Relaxed structures from a DFT study of an O vacancy near the interface of amorphous Al2O3 on amorphous InGaZnO4

They can include metastable forms and reference structures, such as a clean host or a free molecule. Learned potentials proposed many of the starting structures, and made any amorphous part.

A periodic cell (Al52Ga20In20O157Zn20, charge +2), relaxed in r2SCAN:
269
Lattice="11 0 0 0 11 0 0 0 25.6374" pbc="T T T"
O 7.595 9.506 0.245
O 0.293 9.933 0.236
Ga 8.306 3.763 0.324
In 2.583 3.976 0.506
O 5.707 7.184 0.628
Zn 6.958 0.28 0.695
Zn 3.564 0.557 0.707
Ga 5.704 5.315 1.095
O 8.984 5.339 1.087
In 3.602 7.538 1.087
O 1.418 7.737 1.14
In 9.431 9.11 1.078
O 5.871 3.265 1.183
In 10.965 6.162 1.181
O 3.849 5.41 1.336
O 3.102 2.223 1.647
O 9.087 2.674 1.631
Zn 10.986 2.907 1.648
O 3.349 9.833 1.623
O 0.418 0.984 1.76
Zn 1.472 9.655 1.846
O 0.94 4.481 2.169
O 5.825 0.297 2.355
O 8.804 10.611 2.506
Ga 5.799 2.127 2.562
O 9.633 7.553 2.551
O 6.418 5.593 2.88
Zn 8.458 5.812 2.943
Ga 10.377 0.333 3.113
O 4.354 7.73 3.094
Ga 2.866 2.038 3.439
Zn 8.843 2.892 3.527
O 0.385 9.733 3.488
In 4.3 9.909 3.507
O 1.032 6.727 3.681
O 7.151 2.098 3.828
O 4.611 2.719 3.876
Zn 5.014 4.724 3.982
Ga 1.339 4.89 3.951
Ga 10.719 7.988 3.992
O 2.931 0.392 4.221
Zn 2.865 7.14 4.176
In 7.422 10.927 4.175
O 9.342 4.567 4.273
In 6.067 7.355 4.336
O 1.651 3.025 4.35
O 10.091 1.471 4.53
O 3.214 5.225 4.529
O 6.039 9.424 4.512
Zn 1.584 10.182 5
O 7.956 6.949 5.063
O 2.933 8.822 5.095
Ga 5.773 2.432 5.458
O 6.197 4.244 5.546
Zn 0.088 2.966 5.602
O 8.763 10.084 5.604
O 10.699 8.142 5.799
O 0.838 4.904 5.865
O 6.678 0.938 5.97
In 8.255 5.025 5.973
O 5.108 6.821 6.176
In 2.796 4.048 6.296
O 4.155 2.326 6.502
In 9.791 0.557 6.604
Zn 0.302 6.514 6.729
In 8.717 8.249 6.682
O 0.838 10.739 6.703
Zn 2.741 0.935 6.912
In 3.819 8.24 6.887
O 9.704 2.671 7.035
O 1.497 2.534 7.111
O 4.175 10.394 7.182
Zn 5.621 5.393 7.446
O 9.429 6.28 7.398
O 1.753 7.62 7.632
In 6.405 10.822 7.652
O 7.408 4.499 7.849
Ga 0.784 9.229 7.811
O 7.043 8.817 7.872
O 3.945 4.499 7.982
O 8.441 0.429 8.286
Ga 4.407 2.721 8.418
O 6.071 1.885 8.547
In 8.077 2.602 8.486
O 10.128 8.917 8.584
In 0.261 3.089 8.7
O 3.304 1.227 9.036
Zn 8.555 5.582 9.036
O 4.135 8.319 8.992
Ga 3.801 10.251 9.007
O 1.933 9.804 9.225
O 10.926 1.124 9.336
O 5.905 6.068 9.438
O 9.503 3.883 9.629
Zn 2.272 7.641 9.645
In 6.195 8.121 9.622
O 5.533 10.44 9.818
Zn 1.6 0.572 9.942
In 9.368 0.167 10.229
O 1.613 3.722 10.16
Ga 10.029 7.919 10.172
O 4.638 3.364 10.315
O 8.366 7.036 10.347
Zn 6.054 1.476 10.468
O 7.997 1.737 10.614
Ga 4.747 5.215 10.556
O 0.567 6.998 10.569
O 3.191 6.318 10.84
Ga 3.011 2.841 11.094
O 9.761 9.441 11.319
O 2.292 1.225 11.632
In 9.218 3.131 11.638
O 3.098 9.175 11.635
In 1.356 5.241 11.668
Zn 4.611 10.355 11.692
O 5.647 8.536 11.827
Zn 7.559 6.225 12.04
O 5.112 1.132 12.095
Ga 4.097 7.374 12.135
O 10.281 1.238 12.326
O 5.345 5.883 12.282
O 2.998 4.021 12.48
O 7.784 4.409 12.486
O 10.628 4.354 12.497
Ga 1.055 1.279 12.944
Ga 9.662 9.029 13.117
Ga 1.968 9.088 13.055
O 8.162 7.916 13.173
Ga 6.56 8.674 13.43
O 0.32 8.209 13.453
Ga 6.085 1.441 13.584
O 2.955 7.546 13.586
O 7.828 1.923 13.655
Zn 4.419 4.46 13.66
O 1.511 10.684 13.895
O 1.323 5.355 14.05
Al 7.487 3.828 14.136
O 6.004 10.493 14.082
O 0.669 2.457 14.298
O 5.76 3.174 14.268
Al 10.785 4.342 14.291
In 9.633 1.355 14.491
O 9.504 10.228 14.501
Al 0.554 6.874 14.583
O 5.522 7.979 14.832
O 9.207 3.569 14.9
O 10.016 6.106 14.86
O 7.16 5.477 15.043
O 4.1 5.791 15.29
O 3.341 9.41 15.255
Al 5.068 9.662 15.297
Al 3.426 7.506 15.354
Al 2.121 5.102 15.741
Al 1.936 10.447 15.678
O 2.899 3.489 15.762
Al 8.581 6.302 15.886
O 1.761 6.937 15.889
Al 5.745 6.017 16.043
Al 1.285 2.485 16.07
O 0.444 4.184 16.151
O 8.72 8.089 16.229
Al 9.666 9.62 16.195
O 2.248 1.015 16.289
O 0.454 9.708 16.4
O 10.472 1.767 16.505
Al 9.666 3.423 16.73
O 5.62 9.64 16.922
O 8.23 10.439 16.899
O 5.559 4.507 17.129
O 8.72 4.981 17.138
O 7.883 2.55 17.187
Al 3.955 3.7 17.167
O 6.753 6.927 17.246
O 3.9 7.59 17.235
Al 7.27 8.828 17.173
Al 7.194 4.085 17.7
O 2.63 5.052 17.712
O 2.792 10.132 17.719
Al 7.889 0.912 17.873
Al 4.232 9.184 17.945
O 1.49 2.575 18.038
O 4.196 2.224 18.057
Al 2.622 1.038 18.168
Al 1.006 9.566 18.151
Al 2.708 6.782 18.294
O 10.211 3.447 18.52
O 1.39 7.902 18.541
Al 1.105 4.258 18.614
O 6.393 0.513 18.705
Al 10.857 1.757 18.738
O 10.245 9.128 18.694
O 0.921 0.225 18.832
O 0.122 5.709 18.759
O 9.317 0.829 18.917
O 7.156 8.725 18.923
Al 7.256 6.901 19.076
Al 9.426 5.009 19.224
O 7.469 4.694 19.324
O 8.983 6.779 19.268
Al 10.711 7.411 19.255
Al 5.091 1.541 19.523
O 4.652 9.264 19.675
Al 9.445 10.287 19.791
O 3.379 0.818 19.861
O 3.478 6.691 19.892
Al 6.42 10.038 19.967
O 1.881 4.25 20.297
O 6.003 6.436 20.255
O 0.489 1.916 20.475
O 6.007 2.81 20.47
O 7.995 10.406 20.73
Al 0.998 0.188 20.759
Al 6.186 4.65 20.776
Al 4.902 7.745 20.802
O 2.079 9.735 20.825
O 9.803 4.711 20.945
O 5.536 0.372 20.963
Al 2.959 5.476 21.048
O 0.133 7.427 20.977
Al 3.774 10.427 21.002
O 10.491 10.348 21.148
Al 1.329 3.02 21.491
O 6.259 8.796 21.527
O 4.402 4.592 21.599
Al 0.079 5.78 21.848
Al 1.664 8.167 21.779
Al 6.621 1.67 21.858
O 3.64 8.274 21.996
O 1.863 6.287 22.158
O 8.279 2.365 22.27
O 7.21 4.899 22.282
Al 7.606 9.66 22.281
Al 8.88 4.207 22.401
O 2.734 2.476 22.483
O 1.046 0.473 22.558
O 0.484 4.008 22.649
O 3.863 10.924 22.804
Al 4.171 3.413 22.921
Al 10.64 10.256 22.932
O 6.984 0.146 23.112
O 5.632 2.445 23.142
O 9.8 5.953 23.101
O 9.094 9.098 23.063
Al 2.498 0.893 23.342
O 0.788 8.845 23.281
O 5.056 6.472 23.502
Al 4.169 7.934 23.64
Al 6.6 5.785 23.71
Al 9.301 7.467 23.804
Al 5.341 10.856 23.8
Al 8.72 1.746 23.894
O 10.024 0.562 24.205
O 9.335 3.564 24.207
O 7.596 7.187 24.212
Al 0.116 3.964 24.347
O 5.379 9.142 24.277
O 4.066 3.523 24.685
O 2.855 8.058 24.769
O 2.165 0.57 24.996
Al 5.729 2.696 25.03
Al 1.07 8.398 25.027
O 6.697 4.623 25.084
O 7.521 1.988 25.203
O 1.011 5.186 25.216
Al 6.585 8.246 25.228
O 5.199 0.861 25.261
O 10.291 7.673 25.26
O 0.599 2.605 25.359
Al 0.46 0.772 25.528

A periodic cell (Al52Ga20In20O157Zn20, charge +2), relaxed in r2SCAN:
269
Lattice="11 0 0 0 11 0 0 0 25.6374" pbc="T T T"
O 7.57 9.457 0.194
O 0.284 9.883 0.209
Ga 8.275 3.71 0.3
In 2.572 3.896 0.47
Zn 6.958 0.236 0.649
O 5.673 7.14 0.599
Zn 3.577 0.487 0.657
Ga 5.686 5.257 1.043
In 9.407 9.057 1.041
O 5.871 3.184 1.134
O 8.96 5.278 1.069
In 3.557 7.458 1.068
O 1.382 7.682 1.126
In 10.945 6.097 1.166
O 3.835 5.329 1.296
O 3.12 2.154 1.613
O 9.072 2.596 1.566
Zn 10.972 2.85 1.612
O 3.347 9.768 1.566
O 0.426 0.933 1.718
Zn 1.472 9.611 1.819
O 0.925 4.417 2.155
O 5.821 0.247 2.302
O 8.797 10.569 2.438
Ga 5.773 2.073 2.534
O 9.647 7.498 2.507
O 6.391 5.511 2.82
Zn 8.444 5.771 2.925
Ga 10.378 0.26 3.059
O 4.296 7.65 3.057
Ga 2.846 1.961 3.402
Zn 8.84 2.81 3.466
O 0.404 9.687 3.469
In 4.267 9.831 3.462
O 1.06 6.662 3.687
O 7.137 2.046 3.801
O 4.593 2.631 3.876
Zn 4.979 4.646 3.916
Ga 1.321 4.82 3.948
Ga 10.746 7.934 3.936
In 7.383 10.875 4.107
O 2.907 0.312 4.156
O 9.396 4.479 4.19
In 6.045 7.282 4.232
O 1.64 2.952 4.322
Zn 2.889 7.058 4.256
O 6.029 9.348 4.426
O 10.091 1.407 4.468
O 3.202 5.124 4.532
O 7.944 6.822 4.928
Zn 1.587 10.129 5.024
O 2.957 8.789 5.087
O 8.766 9.995 5.446
Ga 5.778 2.369 5.452
O 6.189 4.197 5.471
Zn 0.127 2.854 5.595
O 10.668 8.079 5.733
O 0.849 4.832 5.886
In 8.353 4.931 5.898
O 6.667 0.862 5.959
O 5.043 6.785 6.04
In 2.795 3.938 6.3
In 9.777 0.443 6.475
In 8.673 8.16 6.52
O 4.218 2.283 6.584
Zn 0.342 6.505 6.692
O 0.84 10.682 6.733
In 3.885 8.263 6.88
Zn 2.796 0.846 7.04
O 9.783 2.515 7.03
O 1.548 2.397 7.086
Zn 5.708 5.293 7.171
O 9.436 6.251 7.317
O 4.173 10.368 7.291
O 1.762 7.658 7.596
O 7.512 4.313 7.697
O 7.048 8.723 7.726
In 6.404 10.747 7.67
Ga 0.858 9.263 7.931
O 3.995 4.454 7.961
O 8.467 0.351 8.169
In 8.081 2.472 8.504
Ga 4.464 2.583 8.52
O 10.158 9.074 8.649
O 6.106 1.758 8.705
In 0.254 2.89 8.675
Zn 8.567 5.457 8.93
O 4.211 8.272 8.973
O 5.941 5.932 9.066
O 3.35 1.108 9.152
Ga 3.949 10.188 9.208
O 2.028 9.711 9.394
In 6.283 7.947 9.521
O 10.98 1.063 9.632
O 9.482 3.759 9.59
Zn 2.359 7.625 9.594
Ga 4.398 5.219 9.724
O 5.754 10.281 9.812
O 1.676 3.7 9.918
In 9.359 10.904 10.029
O 8.437 7.002 10.124
Ga 10.039 7.912 10.114
Zn 1.678 0.437 10.165
O 4.524 3.416 10.276
O 0.576 7.03 10.404
O 8.096 1.509 10.647
O 3.164 6.2 10.588
Zn 6.144 1.083 10.665
Ga 2.948 2.878 11.084
In 1.361 5.31 11.28
O 9.816 9.351 11.36
O 5.976 7.314 11.515
In 9.229 3.03 11.603
O 2.193 1.346 11.755
Zn 7.707 6.427 11.898
O 3.571 9.685 12.1
O 10.79 4.301 12.231
O 5.273 1.48 12.329
O 2.664 4.076 12.439
O 7.991 4.601 12.385
Ga 4.746 8.223 12.453
O 10.126 1.365 12.782
Ga 0.961 1.307 13.091
Ga 9.869 8.903 13.145
O 8.452 7.669 13.311
Zn 4.689 10.898 13.299
Ga 2.288 9.083 13.355
O 5.94 9.387 13.435
O 3.409 7.469 13.494
O 0.569 8.179 13.575
Ga 5.955 2.255 13.841
Al 0.122 4.146 13.919
Zn 3.651 4.201 13.949
O 1.444 10.741 13.92
O 7.774 2.434 13.994
Al 8.002 4.222 14.089
O 5.603 4.062 14.157
O 0.98 2.666 14.326
Ga 7.096 8.367 14.342
O 1.08 5.525 14.398
O 9.417 9.963 14.584
In 9.261 1.106 14.744
O 9.618 4.094 14.843
O 5.306 0.967 15.01
Al 0.593 7.113 15.001
O 7.465 5.559 15.14
O 3.093 9.272 15.155
O 3.857 5.705 15.335
O 5.651 7.399 15.331
Al 5.65 5.449 15.389
Al 3.675 7.541 15.355
Al 1.911 10.477 15.659
O 2.903 3.514 15.791
Al 2.103 5.188 15.938
O 10.074 7.368 15.853
Al 1.265 2.517 16.12
O 7.89 8.401 16.126
O 1.937 7.02 16.167
Al 9.703 9.139 16.207
O 7.895 0.35 16.275
O 2.202 1.047 16.303
Al 8.503 6.557 16.278
O 0.42 9.735 16.35
Al 6.102 0.298 16.407
O 10.428 1.933 16.36
O 0.619 4.257 16.597
Al 9.812 3.667 16.69
O 5.576 4.422 16.926
O 5.445 9.744 16.864
Al 6.255 8.091 17.023
O 8.022 3.019 17.061
Al 3.961 3.788 17.198
O 9.024 5.206 17.289
O 4.083 7.663 17.369
O 6.975 6.459 17.462
Al 7.242 4.538 17.599
Al 7.991 1.41 17.711
O 2.662 10.204 17.705
O 2.72 5.072 17.797
Al 4.099 9.325 17.922
O 6.285 1.004 18.091
Al 2.593 1.095 18.148
O 4.063 2.319 18.084
O 1.427 2.485 18.129
Al 0.92 9.611 18.059
Al 2.665 6.865 18.209
O 10.04 9.116 18.382
Al 1.063 4.262 18.516
O 10.213 3.462 18.588
O 1.341 8.005 18.595
O 6.708 8.493 18.742
O 9.219 0.895 18.841
Al 10.827 1.804 18.845
O 0.721 0.159 18.9
O 0.169 5.756 18.865
Al 9.455 5.042 19.236
Al 7.261 6.814 19.245
Al 10.705 7.428 19.28
Al 5.095 1.611 19.397
O 7.484 4.753 19.356
O 8.987 6.857 19.421
Al 9.43 10.3 19.622
O 4.495 9.27 19.685
O 3.392 0.799 19.801
O 3.388 6.695 19.87
Al 6.312 9.737 19.972
O 1.848 4.184 20.251
O 5.917 6.372 20.332
O 5.995 2.816 20.423
O 7.966 10.047 20.479
O 5.737 0.362 20.608
O 0.408 1.867 20.559
Al 0.889 0.134 20.774
Al 6.152 4.613 20.782
Al 4.745 7.657 20.762
O 2.003 9.72 20.829
Al 3.661 10.401 20.905
O 9.788 4.701 20.953
Al 2.896 5.419 20.982
O 0.087 7.473 21.004
O 10.361 10.321 21.094
Al 1.303 3.012 21.469
O 6.162 8.714 21.498
O 4.341 4.542 21.571
Al 6.625 1.639 21.758
Al 0.042 5.771 21.828
Al 1.633 8.127 21.78
O 3.558 8.217 22.004
O 1.813 6.238 22.109
O 8.278 2.319 22.221
Al 7.601 9.562 22.16
O 7.184 4.844 22.282
O 2.691 2.409 22.447
Al 8.866 4.184 22.389
O 1 0.366 22.561
O 0.47 3.985 22.638
O 3.908 10.935 22.646
O 6.943 0.062 22.918
Al 4.137 3.343 22.871
Al 10.58 10.181 22.904
O 9.047 9.035 23.021
O 5.606 2.366 23.059
O 9.769 5.91 23.098
Al 2.484 0.817 23.276
O 0.74 8.789 23.275
O 5.011 6.407 23.503
Al 4.127 7.867 23.628
Al 6.562 5.738 23.692
Al 5.345 10.799 23.707
Al 9.262 7.418 23.792
Al 8.739 1.727 23.852
O 9.994 0.502 24.175
O 9.325 3.516 24.182
O 7.554 7.144 24.179
O 5.34 9.096 24.222
Al 0.109 3.918 24.327
O 4.057 3.444 24.638
O 2.816 7.998 24.754
O 2.181 0.5 24.937
Al 5.713 2.616 24.971
Al 1.036 8.345 25.014
O 7.5 1.922 25.127
O 6.681 4.572 25.056
O 5.196 0.786 25.177
O 1 5.132 25.206
O 10.254 7.626 25.242
Al 6.541 8.207 25.192
O 0.605 2.545 25.317
Al 0.469 0.71 25.482

A periodic cell (Al52Ga20In20O157Zn20, charge +2), relaxed in r2SCAN:
269
Lattice="11 0 0 0 11 0 0 0 25.6374" pbc="T T T"
O 7.562 9.497 0.214
O 0.271 9.918 0.221
Ga 8.3 3.758 0.298
In 2.571 3.96 0.497
Zn 6.936 0.272 0.663
Zn 3.543 0.547 0.668
O 5.696 7.202 0.66
In 9.397 9.095 1.043
Ga 5.687 5.313 1.07
O 8.966 5.331 1.087
In 3.574 7.526 1.07
O 1.387 7.722 1.131
O 5.822 3.238 1.157
In 10.941 6.147 1.158
O 3.833 5.397 1.33
O 3.081 2.202 1.648
O 9.079 2.665 1.599
Zn 10.983 2.903 1.619
O 3.318 9.838 1.616
O 0.402 0.975 1.728
Zn 1.44 9.645 1.83
O 0.922 4.483 2.177
O 5.81 0.29 2.35
Ga 5.755 2.126 2.548
O 9.617 7.554 2.537
O 8.774 10.609 2.459
O 6.385 5.575 2.862
Zn 8.433 5.821 2.932
Ga 10.348 0.323 3.064
O 4.279 7.721 3.095
Ga 2.828 2.03 3.441
Zn 8.823 2.899 3.487
O 0.37 9.74 3.493
In 4.24 9.901 3.506
O 1.008 6.723 3.729
O 7.122 2.12 3.804
O 4.577 2.708 3.883
Zn 4.961 4.717 3.943
Ga 1.316 4.884 3.972
Ga 10.694 7.997 3.979
In 7.348 10.929 4.099
O 2.899 0.396 4.249
Zn 2.832 7.141 4.236
O 9.337 4.561 4.259
In 6.009 7.342 4.291
O 1.618 3.024 4.353
O 10.072 1.472 4.48
O 5.984 9.416 4.506
O 3.188 5.215 4.572
O 7.904 6.92 5.006
Zn 1.546 10.194 5.035
O 2.909 8.842 5.131
Ga 5.757 2.454 5.454
O 6.158 4.274 5.523
O 8.695 10.05 5.493
Zn 0.109 2.947 5.626
O 10.629 8.149 5.792
O 6.673 0.957 5.949
O 0.838 4.904 5.922
In 8.244 5.011 5.947
O 5.075 6.847 6.157
In 2.8 4.062 6.37
In 9.72 0.538 6.454
O 4.184 2.352 6.561
In 8.624 8.233 6.586
Zn 0.27 6.542 6.725
O 0.761 10.749 6.732
In 3.83 8.284 6.913
Zn 2.783 0.941 6.968
O 9.746 2.61 7.044
O 1.522 2.497 7.126
O 4.187 10.418 7.257
Zn 5.633 5.379 7.363
O 9.371 6.322 7.389
O 1.71 7.689 7.638
In 6.378 10.827 7.618
O 7.42 4.418 7.796
O 7.05 8.845 7.876
Ga 0.761 9.289 7.884
O 3.994 4.497 8.059
O 8.447 0.418 8.179
In 8.088 2.55 8.505
Ga 4.419 2.693 8.509
O 6.077 1.835 8.633
In 0.251 3.018 8.708
O 10.111 9.082 8.734
Zn 8.511 5.541 9.009
O 4.173 8.35 9.014
O 3.302 1.198 9.088
Ga 3.844 10.27 9.123
O 5.956 6.084 9.307
O 1.948 9.822 9.294
O 9.469 3.836 9.614
Zn 2.286 7.719 9.623
O 10.9 1.224 9.737
In 6.252 8.121 9.661
O 5.58 10.39 9.937
O 1.652 3.826 10.015
In 9.35 10.919 10.037
Zn 1.622 0.542 10.1
Ga 9.984 7.916 10.225
O 8.342 7.016 10.307
O 4.583 3.356 10.387
Ga 4.738 5.223 10.356
Zn 6.125 1.302 10.534
O 0.557 7.042 10.471
O 8.069 1.541 10.634
O 3.228 6.359 10.715
Ga 2.901 2.959 11.131
O 9.724 9.368 11.421
In 1.349 5.381 11.48
In 9.339 2.95 11.599
O 2.235 1.365 11.722
O 3.23 9.197 11.791
Zn 7.571 6.12 11.998
Ga 4.152 7.371 12.046
O 5.78 8.419 11.958
Zn 4.864 10.229 11.984
O 5.401 5.821 12.1
O 5.22 1.077 12.243
O 10.79 4.281 12.309
O 7.963 4.309 12.438
O 2.815 4.188 12.491
O 10.195 1.295 12.749
Ga 1.026 1.285 13.082
O 8.258 7.625 13.247
Ga 9.731 8.837 13.206
Ga 2.189 9.034 13.328
Zn 4.358 4.643 13.473
O 3.117 7.285 13.538
Ga 6.103 1.835 13.565
O 0.457 8.126 13.578
Ga 6.628 8.377 13.667
O 1.458 10.71 13.905
Al 0.014 4.086 14.024
O 7.807 2.043 14.067
O 5.822 3.544 14.13
O 6.545 10.159 14.101
Al 7.739 3.926 14.155
O 0.931 2.613 14.343
O 1.013 5.482 14.376
O 9.485 9.916 14.658
In 9.494 1.048 14.806
O 9.466 3.858 14.877
O 7.39 5.487 15.045
Al 0.592 7.073 15.015
O 3.128 9.232 15.055
O 5.65 7.552 15.151
O 4.044 5.665 15.273
Al 3.671 7.522 15.289
Al 1.988 10.444 15.64
O 2.925 3.465 15.811
Al 2.192 5.104 15.82
Al 5.758 5.698 15.763
Al 7.024 10.137 15.764
O 10.043 7.315 15.861
Al 1.346 2.514 16.127
O 2.019 6.946 16.108
Al 8.452 6.508 16.169
O 7.902 8.521 16.243
O 2.245 1.018 16.284
Al 9.764 9.107 16.305
O 0.513 9.657 16.34
O 8.176 0.22 16.42
O 10.539 1.883 16.47
O 0.616 4.245 16.537
Al 9.802 3.573 16.724
O 5.608 9.772 16.768
O 5.6 4.344 16.981
Al 6.255 8.104 17.043
O 7.97 2.808 17.21
Al 3.982 3.678 17.185
O 8.901 5.11 17.216
O 6.836 6.435 17.289
O 4.19 7.704 17.297
O 2.755 10.182 17.641
Al 7.245 4.331 17.665
O 2.781 5.067 17.76
Al 4.249 9.416 17.84
Al 7.879 1.188 17.86
O 4.218 2.189 18.039
Al 1.026 9.603 18.049
Al 2.637 1.069 18.144
O 1.524 2.521 18.113
Al 2.756 6.87 18.148
O 10.108 9.122 18.373
Al 1.11 4.288 18.463
O 1.399 7.975 18.54
O 6.425 0.548 18.637
O 10.243 3.467 18.569
O 0.848 0.175 18.846
Al 10.874 1.789 18.762
O 0.157 5.757 18.783
O 6.704 8.462 18.758
O 9.3 0.867 18.857
Al 9.479 5.049 19.199
Al 7.25 6.792 19.223
Al 10.736 7.43 19.213
O 8.988 6.857 19.278
O 7.466 4.796 19.352
Al 5.106 1.554 19.494
O 4.545 9.379 19.619
Al 9.472 10.293 19.636
O 3.361 0.852 19.843
O 3.453 6.739 19.816
Al 6.361 9.978 19.824
O 1.861 4.248 20.234
O 5.939 6.397 20.357
O 0.459 1.884 20.501
O 6.008 2.829 20.45
O 7.99 10.149 20.495
Al 0.969 0.164 20.746
Al 4.819 7.769 20.693
Al 6.135 4.639 20.818
O 2.083 9.751 20.842
O 5.569 0.384 20.891
O 9.775 4.752 20.929
O 0.108 7.487 20.942
Al 2.929 5.488 20.951
Al 3.763 10.477 20.956
O 10.451 10.302 21.057
Al 1.314 3.048 21.433
O 6.172 8.803 21.447
O 4.345 4.584 21.588
Al 1.661 8.166 21.748
Al 6.598 1.681 21.833
Al 0.055 5.806 21.801
O 3.609 8.205 21.977
O 1.828 6.279 22.085
Al 7.574 9.622 22.142
O 8.267 2.358 22.243
O 7.191 4.875 22.303
Al 8.877 4.216 22.383
O 2.684 2.455 22.463
O 0.994 0.411 22.55
O 0.452 4.006 22.612
O 3.859 10.934 22.755
Al 4.117 3.401 22.904
Al 10.593 10.213 22.872
O 6.977 0.114 23.006
O 9.044 9.08 22.99
O 5.599 2.442 23.115
O 9.789 5.96 23.079
Al 2.458 0.862 23.3
O 0.743 8.811 23.257
O 5.015 6.417 23.612
Al 4.141 7.891 23.616
Al 6.579 5.766 23.719
Al 5.34 10.826 23.742
Al 9.273 7.469 23.771
Al 8.711 1.74 23.865
O 9.99 0.534 24.178
O 9.323 3.559 24.19
O 7.573 7.174 24.198
O 5.353 9.117 24.232
Al 0.112 3.95 24.312
O 4.035 3.49 24.673
O 2.827 8.054 24.755
O 2.146 0.55 24.963
Al 5.701 2.666 25.005
Al 1.041 8.389 25.004
O 6.694 4.616 25.099
O 5.192 0.823 25.22
O 7.499 1.974 25.167
O 0.997 5.164 25.206
O 10.256 7.668 25.238
Al 6.55 8.233 25.201
O 0.581 2.587 25.33
Al 0.436 0.752 25.487
